Relaxed crystal structures

Cu4ZrTe4 (I-42m), relaxed in optB86b-vdW:
{"group": "I-42m", "cell": {"a": 6.002, "c": 12.353}, "sites": [["Cu", "4c", 0, 0.5, 0], ["Cu", "4e", 0, 0, 0.2324], ["Zr", "2a", 0, 0, 0], ["Te", "8i", 0.2348, 0.2348, 0.3719]]}

LiCuAl2Te4 (I-4), relaxed in optB86b-vdW:
{"group": "I-4", "cell": {"a": 6.161, "c": 12.035}, "sites": [["Li", "2a", 0, 0, 0], ["Cu", "2c", 0, 0.5, 0.25], ["Al", "2b", 0, 0, 0.5], ["Al", "2d", 0, 0.5, 0.75], ["Te", "8g", 0.2432, 0.2499, 0.3722]]}

LiAlTe2 (I-42d), relaxed in optB86b-vdW:
{"group": "I-42d", "cell": {"a": 6.362, "c": 11.834}, "sites": [["Li", "4a", 0, 0, 0], ["Al", "4b", 0, 0, 0.5], ["Te", "8d", 0.264, 0.25, 0.125]]}

Mg2ZnTe3 (Cc), relaxed in optB86b-vdW:
{"group": "Cc", "cell": {"a": 7.772, "b": 13.515, "c": 7.75, "beta": 108.78}, "sites": [["Mg", "4a", 0, 0.0841, 0], ["Mg", "4a", 0.0006, 0.2529, 0.5009], ["Zn", "4a", 0.0009, 0.4199, 0.0021], ["Te", "4a", 0.3633, 0.4159, 0.1194], ["Te", "4a", 0.3794, 0.2424, 0.6208], ["Te", "4a", 0.3818, 0.0773, 0.1369]]}

Cu2CdSiTe4 (I-42m), relaxed in optB86b-vdW:
{"group": "I-42m", "cell": {"a": 6.155, "c": 11.874}, "sites": [["Cu", "4d", 0, 0.5, 0.25], ["Cd", "2a", 0, 0, 0], ["Si", "2b", 0, 0, 0.5], ["Te", "8i", 0.2308, 0.2308, 0.3647]]}

LiCuAl2Te4 (I-42m), relaxed in optB86b-vdW:
{"group": "I-42m", "cell": {"a": 6.038, "c": 12.47}, "sites": [["Li", "2a", 0, 0, 0], ["Cu", "2b", 0, 0, 0.5], ["Al", "4d", 0, 0.5, 0.25], ["Te", "8i", 0.244, 0.244, 0.3771]]}
